Relaxed surfaces of HfZrGa6 (I4mm)

Miller indices refer to the conventional cell with roughly a = 3.9 Å, c = 17.2 Å. A slab's termination, or an adsorbate's site, needn't be the most stable one. Unless it was free, the lattice is the bulk crystal's, which may come from another functional.

A (114) slab (30 Ga, 5 Hf and 5 Zr atoms), relaxed in PBEsol with the first 8 atoms held:
40
Lattice="5.542 0 0 2.771 10.265 0 0 0 24.4459" pbc="T T F"
Ga 1.386 1.38 12.215
Ga 4.157 1.38 12.215
Ga 2.771 3.974 12.233
Ga 4.157 6.533 12.228
Ga 6.928 6.533 12.228
Hf 2.771 9.001 12.165
Ga 5.542 9.068 12.208
Zr 5.542 4.05 12.281
Ga 2.771 1.918 7.296
Ga 2.771 7.117 7.265
Ga 4.156 9.615 7.255
Ga 6.928 9.615 7.255
Hf 5.542 1.769 7.64
Ga 1.356 4.381 7.678
Ga 4.186 4.381 7.678
Zr 5.542 7.115 7.7
Ga 5.542 0.202 9.799
Hf 2.771 0.253 9.837
Ga 4.138 8.066 9.831
Ga 6.946 8.066 9.831
Ga 1.382 2.832 9.922
Ga 4.16 2.832 9.922
Ga 5.542 5.475 9.906
Zr 2.771 5.572 9.971
Hf 5.542 7.48 14.458
Ga 2.771 7.577 14.526
Ga 4.148 10.199 14.528
Ga 6.936 10.199 14.528
Zr 2.771 2.531 14.611
Ga 1.36 4.994 14.621
Ga 4.182 4.994 14.621
Ga 5.542 2.566 14.654
Hf 2.771 5.943 16.725
Zr 5.542 1.006 16.844
Ga 4.127 8.619 16.758
Ga 6.957 8.619 16.758
Ga 2.771 0.829 17.132
Ga 1.384 3.471 17.19
Ga 4.158 3.471 17.19
Ga 5.542 5.98 17.2

A (001) slab (12 Ga, 2 Hf and 2 Zr atoms), relaxed in PBEsol with the first 8 atoms held:
16
Lattice="3.9188 0 0 0 3.9188 0 0 0 30.1077" pbc="T T F"
Ga 1.959 0 11.844
Ga 0 1.959 11.844
Hf 1.959 1.959 13.888
Ga 0 0 13.967
Ga 1.959 0 16.14
Ga 0 1.959 16.14
Ga 1.959 1.959 18.334
Zr 0 0 18.423
Ga 1.959 0 7.496
Ga 0 1.959 7.496
Ga 0 0 9.591
Zr 1.959 1.959 9.841
Ga 1.959 0 20.474
Ga 0 1.959 20.474
Hf 0 0 22.387
Ga 1.959 1.959 22.809

A (116) slab (36 Ga, 6 Hf and 6 Zr atoms), relaxed in PBEsol with the first 19 atoms held:
48
Lattice="5.542 0 0 0 11.9901 0 0 0 26.459" pbc="T T F"
Ga 1.386 10.29 10.972
Ga 4.157 10.29 10.972
Ga 0 0.841 11.494
Zr 2.771 0.905 11.556
Ga 1.386 3.352 11.987
Ga 4.157 3.352 11.987
Hf 0 5.785 12.405
Ga 2.771 5.842 12.46
Ga 1.386 8.369 12.968
Ga 4.157 8.369 12.968
Ga 2.771 10.91 13.491
Zr 0 10.974 13.553
Ga 1.386 1.43 13.983
Ga 4.157 1.43 13.983
Hf 2.771 3.864 14.402
Ga 0 3.921 14.457
Ga 1.386 6.448 14.965
Ga 4.157 6.448 14.965
Ga 0 8.989 15.487
Ga 0 5.073 7.543
Ga 1.385 7.414 7.714
Ga 4.157 7.414 7.714
Zr 2.771 4.963 7.757
Ga 2.771 9.839 8.225
Hf 0 9.682 8.547
Ga 2.771 2.499 9.043
Ga 1.336 0.171 9.05
Ga 4.206 0.171 9.05
Zr 0 2.863 9.553
Ga 1.386 5.307 10.017
Ga 4.156 5.307 10.017
Ga 0 7.703 10.374
Hf 2.771 7.747 10.42
Zr 2.771 9.022 15.504
Ga 1.362 11.416 15.991
Ga 4.18 11.416 15.991
Hf 0 1.872 16.303
Ga 2.771 2.103 16.537
Ga 1.366 4.545 17.077
Ga 4.176 4.545 17.077
Zr 0 7.109 17.423
Ga 2.771 6.96 17.707
Ga 1.384 9.42 18.232
Ga 4.158 9.42 18.232
Hf 2.771 11.904 18.237
Ga 0 11.795 18.624
Ga 1.327 2.295 18.937
Ga 4.215 2.295 18.937

A (112) slab (24 Ga, 4 Hf and 4 Zr atoms), relaxed in PBEsol with the first 12 atoms held:
32
Lattice="5.542 0 0 0 9.0739 0 0 0 24.9324" pbc="T T F"
Hf 2.771 1.109 10.77
Ga 0 1.185 10.794
Ga 1.386 7.814 11.465
Ga 4.157 7.814 11.465
Ga 2.771 5.342 12.128
Zr 0 5.428 12.155
Ga 1.386 2.831 12.777
Ga 4.157 2.831 12.777
Hf 0 0.263 13.409
Ga 2.771 0.338 13.433
Ga 1.386 6.967 14.104
Ga 4.157 6.967 14.104
Ga 1.399 4.439 7.81
Ga 4.143 4.439 7.81
Ga 2.771 1.985 7.878
Hf 0 2.045 8.268
Ga 1.385 8.714 8.532
Ga 4.157 8.714 8.532
Ga 0 6.426 9.154
Zr 2.771 6.361 9.49
Ga 1.393 3.636 10.267
Ga 4.149 3.636 10.267
Zr 2.771 4.596 14.714
Ga 0 4.56 14.751
Ga 1.38 1.942 15.567
Ga 4.162 1.942 15.567
Hf 2.771 8.433 15.95
Ga 0 8.548 16.343
Ga 1.382 6.167 16.933
Ga 4.16 6.167 16.933
Zr 0 3.758 17.292
Ga 2.771 3.68 17.501
